Relaxed crystal structures

BiCoC3O3 (I41/amd), relaxed in r2SCAN+rVV10:
{"group": "I4_1/amd", "origin": 2, "cell": {"a": 15.314, "c": 9.034}, "sites": [["Bi", "16h", 0, 0.143, 0.5111], ["Co", "16h", 0, 0.1073, 0.2107], ["C", "16h", 0, 0.1182, 0.0176], ["C", "32i", 0.0903, 0.0392, 0.2444], ["O", "16h", 0, 0.1179, 0.8904], ["O", "32i", 0.146, 0.0097, 0.7363]]}
